Relaxed structures from a DFT study of these cases:
- a single W adatom on bare monoclinic HfO2(-111)
- a 2-atom W cluster on bare monoclinic HfO2(-111)
- a 3-atom W cluster on bare monoclinic HfO2(-111)
- a 4-atom W cluster on bare monoclinic HfO2(-111)
- a 5-atom W cluster on bare monoclinic HfO2(-111)
- a 6-atom W cluster on bare monoclinic HfO2(-111)

They can include metastable forms and reference structures, such as a clean host or a free molecule. Learned potentials proposed many of the starting structures, and made any amorphous part.

A slab (Hf36O72W, net moment 2 μB), relaxed in r2SCAN+rVV10 with the first 36 atoms held:
109
Lattice="11.8704 0 0 -4.9449 11.0328 0 0 0 27.3" pbc="T T F"
O 7.924 3.174 2
O 2.319 6.852 2
O -3.286 10.529 2
O 10.59 0.416 2.448
O 4.985 4.093 2.448
O -0.62 7.771 2.448
O 4.385 0.5 2.553
O -1.22 4.177 2.553
O 5.045 7.855 2.553
O 8.164 0.628 2.949
Hf 9.442 2.306 2.904
O 2.559 4.306 2.949
Hf 3.837 5.984 2.904
O -3.046 7.983 2.949
Hf -1.768 9.662 2.904
O 1.771 1.988 3.136
O 8.036 5.665 3.136
O 2.431 9.343 3.136
Hf 3.79 2.556 3.16
Hf -1.815 6.234 3.16
Hf 4.451 9.911 3.16
Hf 6.25 0.095 3.445
Hf 0.579 0.316 3.425
Hf 0.645 3.772 3.445
Hf 6.844 3.994 3.425
Hf 6.91 7.45 3.445
Hf 1.239 7.671 3.425
O 5.826 2.098 3.943
O 0.221 5.776 3.943
O 6.486 9.454 3.943
O -0.571 2.208 4.154
O 5.695 5.886 4.154
O 0.09 9.564 4.154
O 8.513 3.06 4.492
O 2.908 6.738 4.492
O -2.697 10.416 4.492
O 3.733 2.882 5.13
O -1.868 6.566 5.134
O 4.394 10.25 5.131
O 6.63 0.163 5.502
O 1.03 3.863 5.496
O 7.296 7.53 5.498
O 0.228 0.262 5.732
O 6.491 3.944 5.731
O 0.893 7.623 5.732
Hf 5.498 2.024 6.045
Hf -0.124 5.7 6.034
Hf 6.139 9.383 6.032
O -1.39 4.11 6.209
O 4.879 7.783 6.205
O 4.226 0.423 6.255
Hf -0.282 2.246 6.27
Hf 5.982 5.915 6.276
Hf 0.366 9.592 6.292
Hf 8.53 3.523 6.515
Hf 2.937 7.207 6.48
Hf -2.676 10.888 6.491
O 9.653 1.676 6.576
O 4.031 5.357 6.568
O -1.586 9.025 6.553
Hf 8.374 0.104 6.745
Hf 2.77 3.754 6.738
Hf -2.84 7.425 6.745
O 1.765 1.837 7.035
O 8.024 5.509 7.051
O 2.436 9.19 7.058
O 7.227 1.919 7.255
O 1.615 5.611 7.278
O -3.997 9.266 7.279
O 4.512 2.91 7.632
O -1.074 6.586 7.65
O 5.182 10.249 7.64
O -0.246 2.736 8.272
O 6.001 6.377 8.292
O 0.373 9.909 8.333
O 3.199 7.263 8.617
O -2.418 10.912 8.616
O 8.827 3.58 8.652
O 2.426 3.695 8.825
O -3.175 7.344 8.837
O 3.093 11.021 8.827
Hf 1.388 1.789 9.335
Hf 7.673 5.431 9.347
Hf 1.995 5.689 9.333
Hf 2.129 9.086 9.26
Hf -3.632 9.339 9.328
Hf 7.639 1.981 9.424
O 0.223 0.1 9.644
O 5.64 1.359 9.584
Hf 4.442 3.228 9.611
O 6.46 3.763 9.627
Hf -1.141 6.896 9.624
Hf 5.128 10.582 9.614
O 0.086 5.163 9.795
O 0.901 7.493 9.759
O 6.353 8.811 9.839
Hf -0.663 10.79 9.848
Hf -1.187 3.471 9.865
Hf 5.087 7.13 9.887
O 9.6 1.573 10.151
O 3.86 5.286 10.217
O 3.245 1.688 10.273
O -2.33 5.371 10.338
O -1.757 8.953 10.251
O 3.931 9.023 10.32
O 0.347 2.628 10.77
O 6.595 6.261 10.784
O 1.127 10.063 10.848
W 6.159 0.812 11.583

A slab (Hf36O72W, net moment 4 μB), relaxed in r2SCAN+rVV10 with the first 36 atoms held:
109
Lattice="11.8704 0 0 -4.9449 11.0328 0 0 0 27.3" pbc="T T F"
O 7.924 3.174 2
O 2.319 6.852 2
O -3.286 10.529 2
O 10.59 0.416 2.448
O 4.985 4.093 2.448
O -0.62 7.771 2.448
O 4.385 0.5 2.553
O -1.22 4.177 2.553
O 5.045 7.855 2.553
O 8.164 0.628 2.949
Hf 9.442 2.306 2.904
O 2.559 4.306 2.949
Hf 3.837 5.984 2.904
O -3.046 7.983 2.949
Hf -1.768 9.662 2.904
O 1.771 1.988 3.136
O 8.036 5.665 3.136
O 2.431 9.343 3.136
Hf 3.79 2.556 3.16
Hf -1.815 6.234 3.16
Hf 4.451 9.911 3.16
Hf 6.25 0.095 3.445
Hf 0.579 0.316 3.425
Hf 0.645 3.772 3.445
Hf 6.844 3.994 3.425
Hf 6.91 7.45 3.445
Hf 1.239 7.671 3.425
O 5.826 2.098 3.943
O 0.221 5.776 3.943
O 6.486 9.454 3.943
O -0.571 2.208 4.154
O 5.695 5.886 4.154
O 0.09 9.564 4.154
O 8.513 3.06 4.492
O 2.908 6.738 4.492
O -2.697 10.416 4.492
O 3.73 2.888 5.126
O -1.869 6.563 5.135
O 4.394 10.252 5.131
O 6.631 0.156 5.497
O 1.029 3.864 5.495
O 7.298 7.529 5.501
O 0.229 0.262 5.731
O 6.492 3.948 5.729
O 0.895 7.622 5.73
Hf 5.502 2.022 6.041
Hf -0.126 5.695 6.035
Hf 6.138 9.383 6.032
O 4.226 0.425 6.249
O -1.393 4.109 6.214
O 4.877 7.786 6.201
Hf -0.279 2.245 6.271
Hf 5.983 5.913 6.276
Hf 0.367 9.587 6.279
Hf 8.526 3.517 6.524
Hf 2.938 7.21 6.48
O -1.583 9.022 6.544
Hf -2.676 10.89 6.487
O 9.662 1.673 6.58
O 4.032 5.363 6.567
Hf 8.371 0.114 6.745
Hf 2.768 3.76 6.735
Hf -2.839 7.427 6.746
O 1.769 1.835 7.038
O 8.028 5.504 7.06
O 2.428 9.193 7.064
O 7.228 1.917 7.243
O 1.617 5.608 7.282
O -3.993 9.27 7.282
O 4.512 2.931 7.611
O 5.18 10.244 7.641
O -1.069 6.587 7.652
O -0.23 2.757 8.27
O 6.004 6.379 8.293
O 0.36 9.911 8.325
O 3.204 7.269 8.613
O -2.378 10.902 8.604
O 8.818 3.562 8.667
O 2.44 3.689 8.833
O -3.172 7.347 8.838
O 3.087 11.024 8.823
Hf 1.395 1.799 9.348
Hf 7.682 5.423 9.347
Hf 2.008 5.691 9.337
Hf 2.138 9.088 9.26
Hf -3.616 9.337 9.332
Hf 7.629 1.956 9.479
O 0.241 0.106 9.612
O 5.595 1.385 9.551
Hf 4.464 3.203 9.585
O 6.461 3.757 9.647
Hf -1.13 6.903 9.625
Hf 5.14 10.585 9.61
O 0.098 5.17 9.81
O 0.909 7.502 9.754
Hf -0.638 10.825 9.802
Hf -1.185 3.477 9.856
Hf 5.095 7.126 9.892
O 6.365 8.82 9.858
O 9.632 1.565 10.129
O 3.867 5.301 10.216
O -1.741 8.963 10.246
O 3.253 1.667 10.313
O -2.322 5.373 10.328
O 3.927 9.032 10.32
O 0.351 2.628 10.77
O 6.607 6.259 10.782
O 1.081 10.096 10.835
W 6.525 0.659 11.844

A slab (Hf36O72W, net moment 2 μB), relaxed in r2SCAN+rVV10 with the first 36 atoms held:
109
Lattice="11.8704 0 0 -4.9449 11.0328 0 0 0 27.3" pbc="T T F"
O 7.924 3.174 2
O 2.319 6.852 2
O -3.286 10.529 2
O 10.59 0.416 2.448
O 4.985 4.093 2.448
O -0.62 7.771 2.448
O 4.385 0.5 2.553
O -1.22 4.177 2.553
O 5.045 7.855 2.553
O 8.164 0.628 2.949
Hf 9.442 2.306 2.904
O 2.559 4.306 2.949
Hf 3.837 5.984 2.904
O -3.046 7.983 2.949
Hf -1.768 9.662 2.904
O 1.771 1.988 3.136
O 8.036 5.665 3.136
O 2.431 9.343 3.136
Hf 3.79 2.556 3.16
Hf -1.815 6.234 3.16
Hf 4.451 9.911 3.16
Hf 6.25 0.095 3.445
Hf 0.579 0.316 3.425
Hf 0.645 3.772 3.445
Hf 6.844 3.994 3.425
Hf 6.91 7.45 3.445
Hf 1.239 7.671 3.425
O 5.826 2.098 3.943
O 0.221 5.776 3.943
O 6.486 9.454 3.943
O -0.571 2.208 4.154
O 5.695 5.886 4.154
O 0.09 9.564 4.154
O 8.513 3.06 4.492
O 2.908 6.738 4.492
O -2.697 10.416 4.492
O 3.744 2.902 5.126
O -1.869 6.586 5.138
O 4.395 10.268 5.121
O 6.64 0.181 5.499
O 1.036 3.86 5.495
O 7.303 7.532 5.502
O 0.227 0.272 5.734
O 6.494 3.947 5.732
O 0.885 7.622 5.737
Hf 5.494 2.017 6.03
Hf -0.125 5.711 6.032
Hf 6.142 9.386 6.056
O 4.212 0.431 6.19
O -1.391 4.11 6.171
O 4.869 7.779 6.161
Hf -0.292 2.246 6.276
Hf 5.987 5.929 6.27
Hf 0.379 9.607 6.28
Hf 8.539 3.551 6.488
Hf 2.936 7.226 6.499
Hf -2.677 10.861 6.481
O 9.656 1.682 6.609
O 4.043 5.354 6.582
O -1.558 9.025 6.584
Hf 2.781 3.779 6.715
Hf 8.394 0.066 6.753
Hf -2.849 7.451 6.769
O 1.784 1.831 7.019
O 8.029 5.526 7.051
O 2.409 9.197 7.052
O 7.232 1.934 7.271
O 1.611 5.595 7.279
O -3.982 9.285 7.279
O 4.518 2.882 7.636
O 5.117 10.183 7.621
O -1.093 6.544 7.666
O -0.195 2.809 8.288
O 6.014 6.443 8.274
O 0.402 10.107 8.293
O 8.882 3.594 8.598
O 3.222 7.236 8.608
O -2.359 10.959 8.617
O 2.436 3.675 8.815
O 8.009 0.019 8.865
O -3.176 7.386 8.87
Hf 1.559 1.75 9.183
O 0.085 0.201 9.26
Hf 7.6 2.027 9.319
Hf 7.683 5.507 9.342
Hf 2.005 5.671 9.33
Hf 2.06 9.127 9.342
Hf -3.578 9.418 9.422
Hf 4.499 3.257 9.598
O 6.505 3.824 9.566
Hf -1.132 6.904 9.629
O 0.879 7.443 9.616
Hf 5.044 10.558 9.681
Hf -1.244 3.473 9.821
O 5.721 1.505 9.889
Hf 5.075 7.173 9.868
O 6.359 8.86 9.853
Hf -0.511 10.831 9.904
O 0.135 5.08 9.95
O 3.875 5.279 10.211
O -1.635 8.93 10.163
O 3.311 1.734 10.291
O 9.424 1.717 10.252
O -2.322 5.346 10.315
O 3.884 8.976 10.348
O 0.291 2.304 10.846
O 6.592 6.29 10.771
O 1.004 9.95 10.784
W 0.171 0.417 11.346

A slab (Hf36O72W), relaxed in r2SCAN+rVV10 with the first 36 atoms held:
109
Lattice="11.8704 0 0 -4.9449 11.0328 0 0 0 27.3" pbc="T T F"
O 7.924 3.174 2
O 2.319 6.852 2
O -3.286 10.529 2
O 10.59 0.416 2.448
O 4.985 4.093 2.448
O -0.62 7.771 2.448
O 4.385 0.5 2.553
O -1.22 4.177 2.553
O 5.045 7.855 2.553
O 8.164 0.628 2.949
Hf 9.442 2.306 2.904
O 2.559 4.306 2.949
Hf 3.837 5.984 2.904
O -3.046 7.983 2.949
Hf -1.768 9.662 2.904
O 1.771 1.988 3.136
O 8.036 5.665 3.136
O 2.431 9.343 3.136
Hf 3.79 2.556 3.16
Hf -1.815 6.234 3.16
Hf 4.451 9.911 3.16
Hf 6.25 0.095 3.445
Hf 0.579 0.316 3.425
Hf 0.645 3.772 3.445
Hf 6.844 3.994 3.425
Hf 6.91 7.45 3.445
Hf 1.239 7.671 3.425
O 5.826 2.098 3.943
O 0.221 5.776 3.943
O 6.486 9.454 3.943
O -0.571 2.208 4.154
O 5.695 5.886 4.154
O 0.09 9.564 4.154
O 8.513 3.06 4.492
O 2.908 6.738 4.492
O -2.697 10.416 4.492
O 3.729 2.921 5.129
O -1.871 6.579 5.13
O 4.407 10.252 5.128
O 6.638 0.172 5.495
O 1.041 3.852 5.498
O 7.294 7.531 5.496
O 0.238 0.274 5.744
O 6.504 3.953 5.726
O 0.878 7.616 5.734
Hf 5.469 2.04 6.029
Hf -0.105 5.694 6.046
Hf 6.147 9.373 6.032
O 4.213 0.43 6.171
O -1.387 4.104 6.174
O 4.861 7.792 6.22
Hf -0.271 2.251 6.279
Hf 5.978 5.923 6.271
Hf 0.373 9.598 6.271
Hf 8.551 3.528 6.479
Hf 2.903 7.189 6.504
Hf -2.667 10.909 6.503
O 9.657 1.666 6.598
O 4.05 5.367 6.59
O -1.568 9.03 6.586
Hf 8.369 0.074 6.723
Hf -2.835 7.441 6.734
Hf 2.776 3.785 6.79
O 2.42 9.18 7.044
O 1.773 1.863 7.082
O 8.052 5.499 7.057
O 7.231 1.926 7.249
O 1.609 5.591 7.288
O -3.994 9.273 7.276
O 4.507 2.88 7.615
O -1.123 6.551 7.643
O 5.182 10.219 7.653
O 6.11 6.469 8.249
O -0.239 2.783 8.279
O 0.407 10.116 8.278
O 8.853 3.593 8.611
O -2.362 10.914 8.599
O 3.196 7.225 8.661
O 8.032 0.025 8.793
O -3.199 7.367 8.848
O 2.504 3.748 8.934
Hf 7.685 5.404 9.249
Hf 7.62 1.991 9.297
Hf 2.039 9.163 9.334
Hf -3.594 9.383 9.322
Hf 1.43 1.819 9.353
O 0.23 0.165 9.541
O 6.513 3.754 9.471
Hf 1.963 5.71 9.528
Hf -1.179 6.918 9.607
O 0.823 7.498 9.565
Hf 5.144 10.668 9.601
Hf 4.51 3.105 9.651
Hf 5.008 7.396 9.674
O 0.021 5.182 9.833
O 5.752 1.432 9.898
Hf -1.187 3.494 9.869
Hf -0.548 10.801 9.889
O 6.422 8.902 10
O 9.485 1.614 10.207
O -1.743 8.97 10.231
O 3.923 9.153 10.249
O 3.265 1.592 10.342
O 9.454 5.384 10.335
O 0.322 2.614 10.771
O 6.297 6.032 10.834
O 0.979 9.928 10.782
W 4.529 5.435 11.358
O 2.706 5.517 11.432

A slab (Hf36O72W, net moment 2 μB), relaxed in PBEsol with the first 36 atoms held:
109
Lattice="11.8704 0 0 -4.9449 11.0328 0 0 0 27.3" pbc="T T F"
O 7.924 3.174 2
O 2.319 6.852 2
O -3.286 10.529 2
O 10.59 0.416 2.448
O 4.985 4.093 2.448
O -0.62 7.771 2.448
O 4.385 0.5 2.553
O -1.22 4.177 2.553
O 5.045 7.855 2.553
O 8.164 0.628 2.949
Hf 9.442 2.306 2.904
O 2.559 4.306 2.949
Hf 3.837 5.984 2.904
O -3.046 7.983 2.949
Hf -1.768 9.662 2.904
O 1.771 1.988 3.136
O 8.036 5.665 3.136
O 2.431 9.343 3.136
Hf 3.79 2.556 3.16
Hf -1.815 6.234 3.16
Hf 4.451 9.911 3.16
Hf 6.25 0.095 3.445
Hf 0.579 0.316 3.425
Hf 0.645 3.772 3.445
Hf 6.844 3.994 3.425
Hf 6.91 7.45 3.445
Hf 1.239 7.671 3.425
O 5.826 2.098 3.943
O 0.221 5.776 3.943
O 6.486 9.454 3.943
O -0.571 2.208 4.154
O 5.695 5.886 4.154
O 0.09 9.564 4.154
O 8.513 3.06 4.492
O 2.908 6.738 4.492
O -2.697 10.416 4.492
O 3.745 2.909 5.126
O -1.871 6.577 5.138
O 4.396 10.27 5.118
O 6.636 0.183 5.496
O 1.034 3.862 5.495
O 7.302 7.532 5.497
O 0.226 0.27 5.734
O 6.496 3.951 5.725
O 0.885 7.618 5.733
Hf 5.487 2.016 6.022
Hf -0.126 5.706 6.026
Hf 6.138 9.379 6.046
O 4.863 7.775 6.144
O 4.209 0.43 6.178
O -1.39 4.104 6.178
Hf -0.287 2.248 6.283
Hf 5.986 5.936 6.268
Hf 0.377 9.609 6.275
Hf 8.534 3.549 6.487
Hf 2.931 7.224 6.5
Hf -2.685 10.864 6.479
O 9.658 1.679 6.614
O 4.05 5.356 6.601
O -1.56 9.025 6.579
Hf 8.39 0.07 6.745
Hf 2.78 3.778 6.723
Hf -2.848 7.452 6.769
O 1.781 1.834 7.018
O 2.401 9.195 7.046
O 8.016 5.526 7.055
O 7.233 1.941 7.257
O 1.614 5.591 7.28
O -3.983 9.276 7.272
O 4.511 2.876 7.63
O 5.097 10.155 7.612
O -1.094 6.545 7.659
O -0.196 2.796 8.305
O 6.035 6.522 8.268
O 0.404 10.12 8.285
O 8.885 3.604 8.598
O 3.219 7.243 8.607
O -2.339 10.963 8.601
O 7.991 0.029 8.847
O 2.438 3.673 8.827
O -3.169 7.385 8.869
O 0.071 0.177 9.185
Hf 1.568 1.73 9.196
Hf 7.593 2.036 9.306
Hf 7.686 5.514 9.331
Hf 2.01 5.676 9.327
Hf 2.054 9.127 9.326
Hf -3.556 9.422 9.401
O 6.496 3.837 9.527
Hf 4.498 3.263 9.589
Hf -1.129 6.9 9.621
O 0.878 7.441 9.614
Hf 5.02 10.578 9.652
Hf -1.253 3.47 9.825
O 5.727 1.52 9.908
Hf 5.088 7.191 9.874
Hf -0.509 10.835 9.901
O 0.134 5.08 9.952
O 6.396 8.932 10.008
O 9.402 1.721 10.246
O 3.889 5.296 10.198
O -1.625 8.935 10.153
O 3.327 1.732 10.288
O -2.323 5.346 10.309
O 3.889 8.986 10.319
O 6.589 6.283 10.764
O 1.006 9.946 10.774
O 0.261 2.271 10.883
W 0.166 0.376 11.232

A slab (Hf36O72W, net moment 2 μB), relaxed in rev-vdW-DF2 with the first 36 atoms held:
109
Lattice="11.8704 0 0 -4.9449 11.0328 0 0 0 27.3" pbc="T T F"
O 7.924 3.174 2
O 2.319 6.852 2
O -3.286 10.529 2
O 10.59 0.416 2.448
O 4.985 4.093 2.448
O -0.62 7.771 2.448
O 4.385 0.5 2.553
O -1.22 4.177 2.553
O 5.045 7.855 2.553
O 8.164 0.628 2.949
Hf 9.442 2.306 2.904
O 2.559 4.306 2.949
Hf 3.837 5.984 2.904
O -3.046 7.983 2.949
Hf -1.768 9.662 2.904
O 1.771 1.988 3.136
O 8.036 5.665 3.136
O 2.431 9.343 3.136
Hf 3.79 2.556 3.16
Hf -1.815 6.234 3.16
Hf 4.451 9.911 3.16
Hf 6.25 0.095 3.445
Hf 0.579 0.316 3.425
Hf 0.645 3.772 3.445
Hf 6.844 3.994 3.425
Hf 6.91 7.45 3.445
Hf 1.239 7.671 3.425
O 5.826 2.098 3.943
O 0.221 5.776 3.943
O 6.486 9.454 3.943
O -0.571 2.208 4.154
O 5.695 5.886 4.154
O 0.09 9.564 4.154
O 8.513 3.06 4.492
O 2.908 6.738 4.492
O -2.697 10.416 4.492
O 3.739 2.904 5.141
O 4.391 10.269 5.135
O -1.874 6.582 5.153
O 6.641 0.183 5.511
O 1.039 3.862 5.509
O 7.306 7.534 5.513
O 6.491 3.946 5.748
O 0.224 0.269 5.752
O 0.884 7.618 5.755
Hf 5.49 2.017 6.044
Hf -0.126 5.71 6.048
Hf 6.137 9.384 6.071
O 4.206 0.428 6.203
O -1.393 4.105 6.196
O 4.861 7.775 6.169
Hf -0.289 2.248 6.302
Hf 5.987 5.935 6.293
Hf 0.379 9.61 6.302
Hf 8.532 3.543 6.508
Hf 2.928 7.218 6.522
Hf -2.686 10.856 6.499
O 9.656 1.677 6.634
O 4.045 5.351 6.615
O -1.56 9.02 6.602
Hf 2.779 3.77 6.749
Hf 8.392 0.06 6.781
Hf -2.85 7.443 6.797
O 1.779 1.828 7.051
O 8.02 5.522 7.082
O 2.402 9.193 7.079
O 7.225 1.931 7.301
O 1.605 5.586 7.318
O -3.99 9.275 7.312
O 4.515 2.867 7.674
O -1.092 6.533 7.704
O 5.109 10.159 7.66
O -0.205 2.793 8.341
O 6.017 6.478 8.314
O 0.396 10.11 8.334
O 8.885 3.597 8.633
O 3.223 7.237 8.644
O -2.349 10.957 8.645
O 7.997 0.017 8.902
O 2.435 3.667 8.865
O -3.174 7.379 8.912
Hf 1.556 1.733 9.239
O 0.07 0.184 9.282
Hf 7.591 2.027 9.363
Hf 7.679 5.506 9.388
Hf 2.004 5.667 9.381
Hf 2.054 9.123 9.387
Hf -3.57 9.413 9.46
O 6.492 3.827 9.592
Hf 4.49 3.253 9.65
Hf -1.135 6.895 9.681
O 0.875 7.436 9.671
Hf 5.028 10.564 9.731
Hf -1.258 3.464 9.883
Hf 5.072 7.174 9.933
O 5.72 1.504 9.96
O 0.133 5.069 10.013
O 6.375 8.884 9.995
Hf -0.517 10.825 9.965
O -1.64 8.924 10.232
O 9.4 1.718 10.32
O 3.873 5.283 10.276
O 3.308 1.725 10.361
O -2.331 5.338 10.383
O 3.879 8.972 10.408
O 6.589 6.274 10.835
O 1.008 9.944 10.847
O 0.277 2.282 10.938
W 0.178 0.389 11.36

A slab (Hf36O72W2), relaxed in r2SCAN+rVV10 with the first 36 atoms held:
110
Lattice="11.8704 0 0 -4.9449 11.0328 0 0 0 27.3" pbc="T T F"
O 7.924 3.174 2
O 2.319 6.852 2
O -3.286 10.529 2
O 10.59 0.416 2.448
O 4.985 4.093 2.448
O -0.62 7.771 2.448
O 4.385 0.5 2.553
O -1.22 4.177 2.553
O 5.045 7.855 2.553
O 8.164 0.628 2.949
Hf 9.442 2.306 2.904
O 2.559 4.306 2.949
Hf 3.837 5.984 2.904
O -3.046 7.983 2.949
Hf -1.768 9.662 2.904
O 1.771 1.988 3.136
O 8.036 5.665 3.136
O 2.431 9.343 3.136
Hf 3.79 2.556 3.16
Hf -1.815 6.234 3.16
Hf 4.451 9.911 3.16
Hf 6.25 0.095 3.445
Hf 0.579 0.316 3.425
Hf 0.645 3.772 3.445
Hf 6.844 3.994 3.425
Hf 6.91 7.45 3.445
Hf 1.239 7.671 3.425
O 5.826 2.098 3.943
O 0.221 5.776 3.943
O 6.486 9.454 3.943
O -0.571 2.208 4.154
O 5.695 5.886 4.154
O 0.09 9.564 4.154
O 8.513 3.06 4.492
O 2.908 6.738 4.492
O -2.697 10.416 4.492
O 3.736 2.905 5.124
O -1.862 6.575 5.127
O 4.39 10.26 5.139
O 6.639 0.167 5.504
O 1.035 3.861 5.496
O 7.298 7.536 5.493
O 0.225 0.265 5.735
O 6.487 3.947 5.738
O 0.895 7.626 5.73
Hf -0.116 5.694 6.028
Hf 6.132 9.389 6.029
Hf 5.498 2.027 6.059
O 4.217 0.426 6.198
O -1.389 4.107 6.191
O 4.875 7.784 6.183
Hf -0.286 2.25 6.281
Hf 5.977 5.921 6.275
Hf 0.38 9.599 6.271
Hf 8.527 3.504 6.493
Hf 2.937 7.229 6.496
Hf -2.673 10.9 6.489
O 9.654 1.667 6.579
O 4.046 5.358 6.604
O -1.572 9.031 6.561
Hf 2.777 3.748 6.735
Hf -2.829 7.45 6.714
Hf 8.36 0.101 6.782
O 1.754 1.84 7.043
O 8.045 5.512 7.022
O 2.421 9.202 7.076
O 7.23 1.923 7.276
O 1.623 5.615 7.273
O -4.002 9.266 7.275
O 4.463 2.853 7.629
O -1.073 6.58 7.633
O 5.178 10.226 7.663
O -0.253 2.74 8.293
O 6.065 6.454 8.288
O 0.373 10.027 8.293
O 8.881 3.626 8.603
O 3.26 7.257 8.619
O -2.405 10.898 8.596
O 2.393 3.685 8.847
O -3.159 7.352 8.816
O 8.044 0.008 8.883
Hf 7.823 5.435 9.22
Hf 1.371 1.773 9.342
Hf 2 5.707 9.316
Hf -3.622 9.34 9.319
O 6.369 3.864 9.368
Hf 2.094 9.18 9.368
Hf 7.716 2.058 9.492
O 0.226 0.078 9.646
Hf 4.347 3.243 9.632
Hf -1.094 6.929 9.597
Hf 5.132 10.565 9.63
O 5.636 1.464 9.729
O 0.917 7.499 9.679
O 0.109 5.173 9.819
Hf -0.615 10.768 9.842
Hf -1.184 3.482 9.907
Hf 5.071 7.12 9.851
O 6.391 8.756 9.919
O 9.67 1.554 10.113
O 3.844 5.309 10.221
O -1.75 8.964 10.232
O 3.236 1.619 10.317
O -2.276 5.446 10.327
O 3.942 9.007 10.346
O 0.358 2.622 10.786
O 6.539 6.028 10.835
O 0.988 10.038 10.793
W 6.675 3.939 11.395
W 6.016 1.754 11.69

A slab (Hf36O72W2), relaxed in r2SCAN+rVV10 with the first 36 atoms held:
110
Lattice="11.8704 0 0 -4.9449 11.0328 0 0 0 27.3" pbc="T T F"
O 7.924 3.174 2
O 2.319 6.852 2
O -3.286 10.529 2
O 10.59 0.416 2.448
O 4.985 4.093 2.448
O -0.62 7.771 2.448
O 4.385 0.5 2.553
O -1.22 4.177 2.553
O 5.045 7.855 2.553
O 8.164 0.628 2.949
Hf 9.442 2.306 2.904
O 2.559 4.306 2.949
Hf 3.837 5.984 2.904
O -3.046 7.983 2.949
Hf -1.768 9.662 2.904
O 1.771 1.988 3.136
O 8.036 5.665 3.136
O 2.431 9.343 3.136
Hf 3.79 2.556 3.16
Hf -1.815 6.234 3.16
Hf 4.451 9.911 3.16
Hf 6.25 0.095 3.445
Hf 0.579 0.316 3.425
Hf 0.645 3.772 3.445
Hf 6.844 3.994 3.425
Hf 6.91 7.45 3.445
Hf 1.239 7.671 3.425
O 5.826 2.098 3.943
O 0.221 5.776 3.943
O 6.486 9.454 3.943
O -0.571 2.208 4.154
O 5.695 5.886 4.154
O 0.09 9.564 4.154
O 8.513 3.06 4.492
O 2.908 6.738 4.492
O -2.697 10.416 4.492
O 3.732 2.886 5.125
O -1.874 6.561 5.13
O 4.395 10.244 5.134
O 6.635 0.172 5.505
O 1.022 3.841 5.495
O 7.296 7.542 5.497
O 0.222 0.261 5.722
O 6.496 3.943 5.734
O 0.884 7.622 5.731
Hf -0.1 5.695 6.039
Hf 6.137 9.377 6.034
Hf 5.465 2.035 6.053
O 4.217 0.418 6.209
O -1.382 4.103 6.249
O 4.87 7.791 6.216
Hf -0.299 2.236 6.264
Hf 5.989 5.924 6.271
Hf 0.376 9.589 6.276
O 9.627 1.667 6.55
Hf 8.532 3.533 6.496
Hf 2.919 7.193 6.517
Hf -2.668 10.884 6.475
O 4.061 5.363 6.576
O -1.577 9.033 6.571
Hf 8.365 0.074 6.743
Hf 2.791 3.789 6.743
Hf -2.839 7.429 6.74
O 1.738 1.831 7.031
O 8.033 5.509 7.052
O 2.428 9.183 7.054
O 7.218 1.918 7.288
O 1.627 5.596 7.25
O -3.987 9.29 7.284
O 4.505 2.873 7.643
O -1.095 6.593 7.62
O 5.191 10.266 7.652
O -0.317 2.58 8.332
O 6.048 6.457 8.265
O 0.393 10.003 8.306
O 8.826 3.55 8.624
O -2.398 10.978 8.616
O 3.172 7.249 8.67
O 2.418 3.635 8.771
O -3.173 7.366 8.843
O 3.08 11.025 8.837
Hf 1.418 1.745 9.196
Hf 7.582 1.987 9.337
Hf 2.086 9.082 9.336
Hf -3.596 9.382 9.327
Hf 7.639 5.468 9.36
Hf 1.978 5.633 9.473
O -0.004 5.083 9.624
Hf -1.152 6.869 9.589
Hf 5.124 10.605 9.619
O 0.232 0.149 9.731
Hf 4.473 3.18 9.724
O 6.496 3.77 9.653
O 0.844 7.425 9.68
O 5.672 1.429 9.843
Hf 5.083 7.213 9.83
O 6.372 8.863 9.812
Hf -1.274 3.486 9.854
Hf -0.496 10.734 9.922
O 4.053 5.268 9.974
O -1.745 8.97 10.226
O 9.46 1.606 10.25
O -2.368 5.341 10.339
O 3.951 9.066 10.318
O 3.215 1.524 10.53
O 6.567 6.31 10.777
O 1.021 9.905 10.799
O 0.342 2.736 10.894
W 2.174 2.925 11.697
W 3.304 4.766 11.927
